Relaxed point defects in LiBaSb (P63/mmc)

Each is one defect in a periodic cell, named by the atoms that it adds and removes. Nearby atoms may have rearranged, and its site needn't be the most stable one. Unless it was free, the lattice is the bulk crystal's, which may come from another functional.

Li in place of one Sb atom (Ba16Li17Sb15, charge -2), relaxed in r2SCAN:
48
Lattice="-4.923 -8.527 0 -9.8461 0 0 0 0 -18.3755" pbc="T T T"
Ba -4.91 -8.494 -18.373
Ba -7.34 -4.279 -18.373
Ba -2.475 -4.277 -18.37
Sb -12.302 -7.112 -16.157
Sb -9.839 -2.841 -16.157
Sb -4.927 -2.836 -16.151
Li -7.398 -1.426 -16.178
Sb -7.384 -7.106 -16.109
Li -9.854 -5.688 -16.131
Li -2.47 -1.424 -16.12
Li -4.926 -5.687 -15.783
Ba -12.283 -4.249 -13.786
Ba -7.448 -4.242 -13.828
Ba -9.861 -0.061 -13.812
Ba -4.974 -0.017 -13.844
Li -12.205 -7.241 -11.488
Li -7.531 -7.159 -11.482
Sb -9.837 -5.678 -11.486
Li -4.805 -5.64 -11.484
Li -9.842 -2.841 -11.486
Li -5.019 -2.696 -11.488
Sb -7.421 -1.444 -11.483
Sb -2.48 -1.4 -11.483
Ba -12.286 -4.251 -9.193
Ba -9.862 -0.058 -9.167
Ba -7.447 -4.243 -9.149
Ba -4.975 -0.018 -9.136
Li -4.927 -5.688 -7.191
Sb -7.384 -7.106 -6.864
Li -2.471 -1.424 -6.853
Sb -12.303 -7.113 -6.814
Li -9.854 -5.69 -6.845
Sb -9.84 -2.842 -6.819
Sb -4.928 -2.837 -6.82
Li -7.399 -1.427 -6.79
Ba -9.823 -8.522 -4.575
Ba -4.91 -8.491 -4.594
Ba -7.338 -4.281 -4.593
Ba -2.477 -4.28 -4.597
Li -12.278 -7.109 -2.298
Li -7.368 -7.106 -2.298
Sb -9.832 -5.683 -2.3
Sb -4.912 -5.685 -2.302
Li -9.818 -2.839 -2.297
Li -4.902 -2.83 -2.3
Sb -7.377 -1.424 -2.302
Sb -2.445 -1.421 -2.302
Ba -9.823 -8.522 -0.015

Li in place of one Sb atom (Ba16Li17Sb15, charge +1, atomic moments summing to 0.2 μB), loosely relaxed in r2SCAN:
48
Lattice="-4.923 -8.527 0 -9.8461 0 0 0 0 -18.3755" pbc="T T T"
Li -9.849 -5.709 -16.253
Li -2.484 -1.416 -16.256
Sb -9.846 -2.847 -16.176
Li -7.377 -1.418 -16.243
Sb -12.306 -7.112 -16.129
Sb -7.388 -7.11 -16.126
Sb -4.928 -2.847 -16.112
Li -4.927 -5.693 -15.994
Ba -9.83 -8.526 -13.914
Ba -12.222 -4.234 -13.922
Ba -7.435 -4.225 -13.901
Ba -9.829 -0.076 -13.903
Li -12.072 -7.267 -11.522
Li -7.583 -7.216 -11.475
Sb -9.862 -5.651 -11.488
Li -4.895 -5.679 -11.492
Li -9.831 -2.84 -11.486
Li -4.949 -2.575 -11.467
Sb -7.426 -1.443 -11.487
Sb -2.438 -1.449 -11.485
Ba -9.844 -8.521 -9.06
Ba -7.44 -4.218 -9.075
Ba -9.829 -0.072 -9.064
Ba -12.236 -4.221 -9.045
Li -4.936 -5.683 -6.973
Sb -12.318 -7.107 -6.863
Sb -7.394 -7.108 -6.846
Sb -9.853 -2.842 -6.799
Sb -4.929 -2.838 -6.842
Li -9.855 -5.707 -6.726
Li -7.38 -1.417 -6.723
Li -2.488 -1.411 -6.722
Ba -4.933 -8.487 -4.552
Ba -2.505 -4.288 -4.555
Ba -4.935 -0.001 -4.557
Ba -7.358 -4.289 -4.548
Li -12.298 -7.109 -2.299
Li -7.388 -7.108 -2.294
Sb -9.85 -5.685 -2.298
Sb -4.925 -5.686 -2.298
Li -9.845 -2.842 -2.296
Li -4.92 -2.835 -2.304
Sb -7.388 -1.423 -2.3
Sb -2.464 -1.423 -2.296
Ba -7.355 -4.291 -0.05
Ba -4.927 -8.488 -0.042
Ba -2.504 -4.292 -0.042
Ba -4.933 -0.005 -0.04

Li in place of one Sb atom (Ba16Li17Sb15, charge -1, atomic moments summing to 0.2 μB), relaxed in r2SCAN:
48
Lattice="-4.923 -8.527 0 -9.8461 0 0 0 0 -18.3755" pbc="T T T"
Ba -4.922 -8.506 -18.368
Ba -7.357 -4.281 -18.365
Sb -12.295 -7.115 -16.123
Sb -7.39 -7.113 -16.105
Li -9.859 -5.688 -16.105
Sb -9.839 -2.845 -16.108
Sb -4.921 -2.831 -16.116
Li -7.398 -1.43 -16.108
Li -2.469 -1.432 -16.098
Li -4.927 -5.688 -15.9
Ba -12.286 -4.251 -13.773
Ba -7.415 -4.257 -13.792
Ba -9.859 -0.027 -13.787
Ba -4.954 -0.009 -13.825
Li -12.21 -7.167 -11.486
Li -7.524 -7.178 -11.486
Sb -9.828 -5.681 -11.486
Li -4.898 -5.677 -11.486
Li -9.83 -2.838 -11.486
Li -4.981 -2.704 -11.486
Sb -7.405 -1.409 -11.487
Sb -2.484 -1.426 -11.487
Ba -7.413 -4.255 -9.182
Ba -12.285 -4.25 -9.2
Ba -9.857 -0.027 -9.186
Ba -4.955 -0.009 -9.147
Li -4.928 -5.687 -7.074
Sb -12.296 -7.115 -6.851
Sb -7.391 -7.113 -6.867
Li -9.859 -5.688 -6.866
Sb -9.838 -2.845 -6.864
Sb -4.921 -2.831 -6.856
Li -7.398 -1.429 -6.862
Li -2.469 -1.432 -6.874
Ba -9.829 -8.526 -4.583
Ba -4.922 -8.507 -4.605
Ba -7.358 -4.281 -4.607
Ba -2.473 -4.273 -4.597
Li -12.284 -7.106 -2.299
Li -7.366 -7.105 -2.298
Sb -9.837 -5.683 -2.3
Sb -4.916 -5.686 -2.299
Li -9.825 -2.841 -2.299
Li -4.904 -2.836 -2.299
Sb -7.382 -1.426 -2.301
Sb -2.45 -1.425 -2.299
Ba -9.829 -8.526 -0.014
Ba -2.473 -4.273 0.001

Ba in place of one Sb atom (Ba17Li16Sb15, charge +1, atomic moments summing to 0.6 μB), relaxed in r2SCAN:
48
Lattice="-4.923 -8.527 0 -9.8461 0 0 0 0 -18.3755" pbc="T T T"
Li -2.567 -1.376 -16.41
Sb -9.892 -2.829 -16.286
Li -7.427 -1.4 -16.279
Sb -7.462 -7.079 -16.164
Li -9.906 -5.682 -16.244
Sb -4.984 -2.804 -16.171
Sb -12.388 -7.071 -16.069
Li -4.993 -5.659 -15.899
Ba -0.141 -0.219 -14.062
Ba -9.905 -8.508 -13.97
Ba -2.369 -4.048 -14.047
Ba -7.494 -4.205 -13.912
Ba -4.121 -6.2 -11.697
Sb -7.561 -1.406 -11.556
Li -7.688 -7.131 -11.539
Sb -10.007 -5.588 -11.539
Li -9.926 -2.811 -11.475
Li -5.016 -2.51 -11.486
Sb -2.493 -1.379 -11.502
Li -11.433 -7.657 -11.046
Ba -7.427 -4.252 -9.132
Ba -12.21 -4.157 -9.034
Ba -9.877 -0.142 -9.015
Ba -4.694 -0.068 -8.882
Li -4.914 -5.689 -7.069
Sb -12.286 -7.123 -6.955
Sb -7.376 -7.093 -6.784
Sb -9.842 -2.846 -6.797
Sb -4.926 -2.849 -6.834
Li -7.374 -1.424 -6.805
Li -9.859 -5.69 -6.741
Li -2.459 -1.438 -6.595
Ba -4.903 -8.473 -4.565
Ba -2.506 -4.287 -4.561
Ba -7.365 -4.249 -4.563
Ba -9.881 -8.514 -4.53
Li -7.402 -7.08 -2.356
Li -12.315 -7.077 -2.32
Sb -9.875 -5.653 -2.324
Sb -4.942 -5.653 -2.33
Li -9.863 -2.808 -2.279
Li -4.935 -2.799 -2.299
Sb -7.408 -1.388 -2.295
Sb -2.483 -1.392 -2.314
Ba -9.904 -8.483 -0.081
Ba -4.96 -8.437 -0.073
Ba -7.38 -4.266 -0.063
Ba -2.555 -4.278 -0.075

Ba in place of one Sb atom (Ba17Li16Sb15, charge +3), relaxed in r2SCAN:
48
Lattice="-4.923 -8.527 0 -9.8461 0 0 0 0 -18.3755" pbc="T T T"
Li -9.856 -5.712 -16.365
Li -2.492 -1.402 -16.376
Li -7.377 -1.41 -16.269
Sb -7.389 -7.102 -16.198
Li -4.947 -5.691 -16.214
Sb -9.837 -2.833 -16.234
Sb -12.346 -7.111 -16.093
Sb -4.952 -2.855 -16.129
Ba -12.145 -4.15 -14.18
Ba -9.721 -8.485 -14.103
Ba -0.078 -0.115 -13.957
Ba -7.487 -4.281 -13.932
Li -11.705 -7.774 -11.657
Li -10.074 -2.966 -11.579
Li -5.218 -2.235 -11.628
Li -7.631 -7.24 -11.487
Sb -10.109 -5.711 -11.485
Sb -2.64 -1.627 -11.486
Sb -7.746 -1.599 -11.434
Ba -4.023 -5.428 -10.991
Ba -9.772 -8.503 -8.992
Ba -7.608 -4.251 -9.019
Ba -0.135 -0.234 -8.983
Ba -11.896 -3.959 -8.659
Sb -12.382 -7.048 -7.066
Sb -4.929 -2.885 -6.987
Li -4.969 -5.686 -6.924
Sb -7.4 -7.104 -6.802
Li -7.347 -1.38 -6.752
Li -9.831 -5.718 -6.492
Sb -9.765 -2.792 -6.518
Li -2.494 -1.372 -6.398
Ba -4.882 -8.412 -4.494
Ba -7.29 -4.271 -4.488
Ba -2.563 -4.323 -4.484
Ba -4.983 -0.011 -4.515
Li -9.843 -2.829 -2.476
Sb -9.855 -5.686 -2.374
Sb -2.472 -1.412 -2.395
Li -7.394 -7.102 -2.31
Sb -7.379 -1.399 -2.307
Li -12.293 -7.098 -2.223
Sb -4.918 -5.672 -2.229
Li -4.92 -2.817 -2.249
Ba -7.397 -4.253 -0.093
Ba -2.463 -4.249 -0.114
Ba -4.935 -0.001 -0.101
Ba -0.008 -0.006 -0.098

Ba in place of one Sb atom (Ba17Li16Sb15, charge +5), loosely relaxed in r2SCAN:
48
Lattice="-4.923 -8.527 0 -9.8461 0 0 0 0 -18.3755" pbc="T T T"
Li -4.925 -5.687 -17.274
Li -9.825 -5.739 -16.387
Li -2.503 -1.37 -16.353
Sb -9.842 -2.837 -16.27
Li -7.32 -1.383 -16.226
Sb -7.313 -7.065 -16.099
Sb -12.357 -7.061 -15.92
Sb -4.909 -2.901 -15.92
Ba -5.002 -5.722 -14.163
Ba -9.701 -8.44 -13.901
Ba -11.891 -4.036 -13.89
Ba -7.849 -3.993 -13.83
Ba -9.827 -0.525 -13.839
Li -4.924 -2.364 -11.562
Li -11.885 -7.354 -11.541
Sb -9.841 -5.609 -11.398
Sb -7.448 -1.462 -11.403
Sb -2.387 -1.459 -11.412
Li -7.752 -7.32 -11.107
Li -9.839 -2.844 -11.088
Ba -12.209 -4.208 -8.89
Ba -7.455 -4.166 -8.88
Ba -9.798 -0.121 -8.881
Ba -5.005 -0.059 -8.87
Sb -7.385 -7.106 -6.921
Sb -12.348 -7.1 -6.784
Li -4.94 -5.694 -6.773
Sb -4.937 -2.879 -6.767
Li -9.861 -5.719 -6.684
Sb -9.861 -2.853 -6.697
Li -2.497 -1.418 -6.656
Li -7.391 -1.425 -6.481
Ba -9.813 -8.499 -4.496
Ba -4.972 -8.454 -4.465
Ba -7.356 -4.345 -4.462
Ba -2.503 -4.296 -4.465
Li -9.842 -2.838 -2.437
Li -12.304 -7.1 -2.267
Li -4.917 -2.839 -2.296
Sb -7.37 -1.411 -2.316
Sb -9.842 -5.698 -2.197
Sb -2.473 -1.408 -2.219
Li -7.385 -7.104 -2.106
Sb -4.912 -5.678 -2.005
Ba -12.232 -4.203 -0.105
Ba -7.471 -4.179 -0.12
Ba -9.83 -0.114 -0.121
Ba -4.983 -0.034 -0.079

Ba in place of one Sb atom (Ba17Li16Sb15, charge -1, atomic moments summing to 0.6 μB), relaxed in r2SCAN:
48
Lattice="-4.923 -8.527 0 -9.8461 0 0 0 0 -18.3755" pbc="T T T"
Sb -12.295 -7.12 -16.191
Sb -7.397 -7.118 -16.177
Li -9.879 -5.702 -16.215
Sb -9.861 -2.838 -16.203
Sb -4.928 -2.828 -16.192
Li -7.389 -1.413 -16.232
Li -2.477 -1.437 -16.187
Li -4.93 -5.684 -15.871
Ba -7.515 -4.211 -14.009
Ba -9.811 -0.05 -13.89
Ba -4.918 -0.009 -13.94
Ba -12.284 -4.276 -13.846
Ba -5.375 -5.431 -11.551
Li -7.735 -7.423 -11.495
Li -12.03 -7.264 -11.495
Sb -9.725 -5.677 -11.479
Li -9.742 -2.883 -11.484
Li -4.79 -2.367 -11.497
Sb -7.32 -1.541 -11.486
Sb -2.326 -1.469 -11.478
Ba -12.261 -4.297 -9.137
Ba -9.799 -0.051 -9.074
Ba -7.48 -4.224 -8.974
Ba -4.916 -0.014 -9.036
Li -4.927 -5.681 -7.095
Sb -12.297 -7.12 -6.773
Sb -7.395 -7.125 -6.803
Li -9.868 -5.709 -6.753
Sb -9.852 -2.846 -6.774
Sb -4.922 -2.83 -6.779
Li -2.473 -1.439 -6.798
Li -7.382 -1.419 -6.704
Ba -4.931 -8.49 -4.567
Ba -7.351 -4.287 -4.567
Ba -2.485 -4.273 -4.573
Ba -9.826 -8.524 -4.537
Li -12.288 -7.106 -2.305
Li -7.375 -7.104 -2.276
Sb -9.843 -5.677 -2.295
Sb -4.919 -5.685 -2.306
Li -9.835 -2.839 -2.29
Li -4.911 -2.831 -2.301
Sb -7.389 -1.423 -2.313
Sb -2.449 -1.423 -2.293
Ba -4.923 -8.49 -0.016
Ba -7.353 -4.276 -0.023
Ba -2.493 -4.276 -0.013
Ba -4.916 -0.003 -0.049

Ba in place of one Sb atom (Ba17Li16Sb15, charge -3, atomic moments summing to 0.6 μB), loosely relaxed in r2SCAN:
48
Lattice="-4.923 -8.527 0 -9.8461 0 0 0 0 -18.3755" pbc="T T T"
Ba -2.485 -4.279 -18.367
Sb -9.856 -2.833 -16.251
Sb -4.926 -2.819 -16.251
Li -7.388 -1.405 -16.255
Sb -12.286 -7.118 -16.207
Li -9.877 -5.695 -16.16
Sb -7.373 -7.106 -16.134
Li -2.471 -1.436 -16.142
Li -4.908 -5.666 -15.731
Ba -7.535 -4.163 -13.994
Ba -4.922 -0.03 -13.881
Ba -12.275 -4.269 -13.789
Ba -9.812 -0.094 -13.844
Ba -5.479 -5.476 -11.569
Li -7.73 -7.442 -11.463
Li -12.062 -7.243 -11.493
Sb -9.703 -5.676 -11.501
Li -9.749 -2.893 -11.508
Li -4.812 -2.418 -11.467
Sb -7.336 -1.541 -11.485
Sb -2.369 -1.48 -11.515
Ba -12.312 -4.278 -9.182
Ba -9.817 -8.522 -9.079
Ba -0.03 -0.021 -9.143
Ba -7.455 -4.262 -9.013
Li -4.927 -5.698 -7.099
Sb -12.289 -7.119 -6.78
Li -9.869 -5.694 -6.808
Sb -9.846 -2.844 -6.8
Sb -4.918 -2.834 -6.768
Li -7.395 -1.418 -6.838
Li -2.465 -1.442 -6.819
Sb -7.39 -7.124 -6.708
Ba -14.743 -8.515 -4.584
Ba -12.312 -4.273 -4.58
Ba -7.347 -4.259 -4.576
Ba -4.917 -0.014 -4.552
Li -7.362 -7.101 -2.372
Li -12.279 -7.104 -2.269
Sb -9.838 -5.674 -2.306
Sb -4.913 -5.682 -2.315
Li -4.901 -2.83 -2.258
Sb -7.384 -1.422 -2.267
Sb -2.437 -1.419 -2.301
Li -9.822 -2.836 -2.236
Ba -9.793 -8.505 -0.04
Ba -4.914 -8.467 -0.002
Ba -7.324 -4.291 -0.012

Ba in place of one Sb atom (Ba17Li16Sb15, charge +2, atomic moments summing to 0.3 μB), loosely relaxed in r2SCAN:
48
Lattice="-4.923 -8.527 0 -9.8461 0 0 0 0 -18.3755" pbc="T T T"
Li -2.463 -1.436 -16.492
Sb -7.371 -7.08 -16.219
Sb -4.926 -2.856 -16.157
Li -9.843 -5.71 -16.063
Li -4.923 -5.69 -16.136
Sb -9.846 -2.846 -16.135
Li -7.365 -1.414 -16.026
Sb -12.299 -7.125 -15.857
Ba -2.409 -4.094 -13.956
Ba -4.51 -0.167 -13.976
Ba -0.163 -0.118 -13.948
Ba -7.397 -4.244 -13.841
Li -11.837 -7.47 -13.111
Sb -9.998 -5.661 -11.57
Sb -7.542 -1.292 -11.586
Li -9.889 -2.824 -11.542
Li -7.487 -7.059 -11.385
Li -5.035 -2.669 -11.439
Sb -2.489 -1.417 -11.429
Ba -13.367 -6.47 -10.749
Ba -9.921 -8.477 -9.139
Ba -7.497 -4.195 -9.094
Ba -2.363 -3.891 -8.837
Ba -0.278 -0.255 -8.842
Li -5.019 -5.652 -7.121
Sb -12.425 -7.046 -7.03
Sb -5.015 -2.787 -6.862
Sb -7.492 -7.069 -6.832
Li -9.927 -5.692 -6.71
Li -7.431 -1.36 -6.717
Sb -9.886 -2.83 -6.578
Li -2.618 -1.343 -6.47
Ba -9.922 -8.493 -4.516
Ba -4.966 -8.405 -4.51
Ba -7.35 -4.289 -4.509
Ba -2.607 -4.299 -4.522
Li -9.882 -2.825 -2.446
Li -12.326 -7.091 -2.281
Sb -9.895 -5.675 -2.309
Sb -7.416 -1.39 -2.313
Sb -2.496 -1.403 -2.273
Li -7.423 -7.093 -2.198
Sb -4.941 -5.673 -2.203
Li -4.949 -2.812 -2.217
Ba -12.295 -4.294 -0.05
Ba -9.815 -0.012 -0.056
Ba -9.918 -8.502 -0.035
Ba -7.432 -4.229 -0.048

Ba in place of one Sb atom (Ba17Li16Sb15, charge +4, atomic moments summing to 0.2 μB), relaxed in r2SCAN:
48
Lattice="-4.923 -8.527 0 -9.8461 0 0 0 0 -18.3755" pbc="T T T"
Li -4.925 -5.692 -17.294
Li -9.836 -5.746 -16.292
Li -2.515 -1.377 -16.254
Sb -9.846 -2.841 -16.191
Li -7.341 -1.397 -16.183
Sb -7.345 -7.086 -16.076
Sb -12.349 -7.07 -15.976
Sb -4.91 -2.889 -15.974
Ba -4.981 -5.706 -14.229
Ba -9.79 -8.491 -13.81
Ba -11.908 -4.042 -13.815
Ba -9.845 -0.494 -13.755
Ba -7.827 -4.024 -13.738
Li -12.075 -7.252 -11.452
Li -4.931 -2.582 -11.477
Sb -9.856 -5.65 -11.374
Sb -7.419 -1.443 -11.397
Sb -2.43 -1.45 -11.388
Li -7.569 -7.213 -11.274
Li -9.841 -2.844 -11.037
Ba -4.942 -0.024 -8.956
Ba -12.26 -4.235 -8.94
Ba -7.389 -4.212 -8.949
Ba -9.807 -0.043 -8.948
Sb -7.374 -7.098 -6.859
Sb -12.33 -7.099 -6.801
Li -4.93 -5.687 -6.768
Sb -4.928 -2.862 -6.785
Sb -9.848 -2.845 -6.784
Li -9.852 -5.703 -6.736
Li -2.479 -1.417 -6.706
Li -7.38 -1.418 -6.606
Ba -9.824 -8.504 -4.511
Ba -4.945 -8.475 -4.495
Ba -7.361 -4.31 -4.493
Ba -2.483 -4.281 -4.49
Li -9.84 -2.838 -2.431
Li -12.305 -7.1 -2.252
Li -4.918 -2.84 -2.283
Sb -7.375 -1.415 -2.285
Sb -9.842 -5.693 -2.219
Sb -2.468 -1.411 -2.25
Li -7.38 -7.102 -2.149
Sb -4.913 -5.679 -2.013
Ba -12.217 -4.191 -0.088
Ba -7.49 -4.185 -0.091
Ba -9.847 -0.132 -0.093
Ba -4.968 -0.028 -0.058

Ba in place of one Sb atom (Ba17Li16Sb15, charge -2, atomic moments summing to 0.3 μB), loosely relaxed in r2SCAN:
48
Lattice="-4.923 -8.527 0 -9.8461 0 0 0 0 -18.3755" pbc="T T T"
Ba -2.462 -4.263 -18.372
Li -7.379 -1.411 -16.284
Sb -12.283 -7.112 -16.203
Sb -9.848 -2.839 -16.189
Sb -4.916 -2.816 -16.209
Sb -7.396 -7.108 -16.132
Li -9.882 -5.679 -16.101
Li -2.479 -1.445 -16.112
Li -4.919 -5.679 -15.794
Ba -7.471 -4.141 -13.935
Ba -9.795 -0.138 -13.94
Ba -4.941 -0.011 -13.892
Ba -12.308 -4.278 -13.799
Ba -5.392 -5.898 -11.619
Li -7.839 -7.415 -11.533
Li -12.019 -7.207 -11.467
Sb -9.733 -5.635 -11.511
Li -9.787 -2.832 -11.456
Li -4.863 -2.537 -11.503
Sb -7.396 -1.439 -11.473
Sb -2.374 -1.414 -11.508
Ba -12.303 -4.27 -9.189
Ba -9.824 -8.507 -9.08
Ba -9.858 -0.052 -9.075
Ba -7.451 -4.236 -9.036
Li -4.933 -5.692 -7.109
Sb -12.289 -7.109 -6.768
Li -9.873 -5.684 -6.818
Sb -9.843 -2.841 -6.807
Sb -4.919 -2.824 -6.789
Li -7.391 -1.413 -6.824
Li -2.473 -1.437 -6.835
Sb -7.402 -7.114 -6.727
Ba -14.736 -8.493 -4.58
Ba -12.306 -4.267 -4.58
Ba -7.33 -4.26 -4.57
Ba -4.91 0.001 -4.54
Li -7.353 -7.091 -2.36
Li -12.266 -7.095 -2.27
Sb -9.824 -5.661 -2.293
Sb -4.902 -5.672 -2.298
Li -9.811 -2.825 -2.261
Li -4.891 -2.818 -2.26
Sb -7.375 -1.415 -2.255
Sb -2.431 -1.414 -2.292
Ba -9.791 -8.492 -0.044
Ba -4.917 -8.458 -0.013
Ba -7.322 -4.292 -0.009

One Li vacancy (Ba36Li35Sb36, charge -1), relaxed in r2SCAN:
107
Lattice="14.7691 0 0 7.3846 12.7904 0 0 0 18.3755" pbc="T T T"
Ba 4.926 0 0.007
Ba 9.843 0 0.007
Ba 7.384 4.256 0.012
Ba 9.856 8.533 0.012
Ba 14.77 8.531 0.006
Ba 19.687 8.53 0.009
Ba 14.773 0.114 0.099
Ba 12.409 4.208 0.1
Ba 17.138 4.209 0.094
Sb 2.56 1.366 2.297
Sb 7.386 1.423 2.297
Sb 12.21 1.364 2.297
Li 4.941 2.827 2.297
Li 9.826 2.827 2.296
Sb 4.916 5.682 2.297
Sb 9.858 5.681 2.297
Sb 14.771 5.796 2.297
Li 7.385 7.107 2.296
Li 12.313 7.129 2.297
Li 17.226 7.129 2.297
Sb 12.309 9.949 2.297
Sb 17.231 9.95 2.297
Sb 7.386 9.963 2.297
Li 9.869 11.362 2.296
Li 14.767 11.369 2.297
Li 19.669 11.36 2.297
Ba 14.773 0.114 4.494
Ba 12.409 4.208 4.494
Ba 17.138 4.209 4.499
Ba 4.926 0 4.586
Ba 9.843 0 4.586
Ba 7.384 4.256 4.581
Ba 9.856 8.533 4.581
Ba 14.77 8.531 4.586
Ba 19.687 8.531 4.584
Li 4.907 5.676 6.826
Li 9.869 5.675 6.819
Li 7.387 9.974 6.823
Li 2.466 1.423 6.876
Li 7.388 1.422 6.878
Li 12.31 1.423 6.875
Sb 4.918 2.844 6.884
Sb 9.852 2.843 6.882
Sb 14.77 2.843 6.925
Li 14.772 5.688 6.876
Sb 7.386 7.106 6.871
Sb 12.311 7.101 6.883
Sb 17.229 7.101 6.884
Li 12.31 9.95 6.88
Li 17.234 9.95 6.882
Sb 9.842 11.374 6.884
Sb 14.769 11.367 6.911
Sb 19.696 11.374 6.883
Ba 4.921 0.002 9.182
Ba 9.85 0.002 9.183
Ba 2.47 4.268 9.177
Ba 7.387 4.271 9.17
Ba 12.302 4.267 9.177
Ba 4.931 8.523 9.172
Ba 9.841 8.523 9.171
Ba 14.77 8.522 9.183
Ba 7.385 12.782 9.178
Sb 2.464 1.421 11.484
Sb 7.386 1.428 11.484
Sb 12.309 1.422 11.484
Li 4.924 2.843 11.484
Li 9.845 2.843 11.485
Li 14.767 2.841 11.484
Sb 4.931 5.686 11.484
Sb 9.845 5.687 11.484
Sb 14.77 5.685 11.484
Li 7.384 7.104 11.484
Li 12.305 7.104 11.485
Li 17.232 7.104 11.484
Sb 7.386 9.944 11.485
Sb 12.306 9.947 11.484
Sb 17.235 9.947 11.484
Li 9.844 11.365 11.484
Li 14.769 11.369 11.484
Li 19.692 11.367 11.484
Ba 4.921 0.002 13.788
Ba 9.85 0.002 13.786
Ba 2.47 4.268 13.793
Ba 7.387 4.271 13.799
Ba 12.302 4.267 13.792
Ba 4.931 8.523 13.797
Ba 9.841 8.523 13.799
Ba 14.771 8.523 13.787
Ba 7.385 12.782 13.792
Sb 14.77 2.843 16.044
Li 2.466 1.423 16.093
Li 7.388 1.422 16.091
Li 12.31 1.423 16.094
Sb 4.918 2.844 16.086
Sb 9.852 2.843 16.087
Li 4.907 5.676 16.143
Li 14.772 5.688 16.093
Sb 7.386 7.106 16.098
Sb 12.311 7.101 16.086
Sb 17.229 7.1 16.085
Li 12.31 9.95 16.088
Li 17.234 9.95 16.087
Li 7.387 9.974 16.146
Sb 9.843 11.374 16.086
Sb 14.769 11.367 16.058
Sb 19.697 11.374 16.087
Li 9.869 5.675 16.15
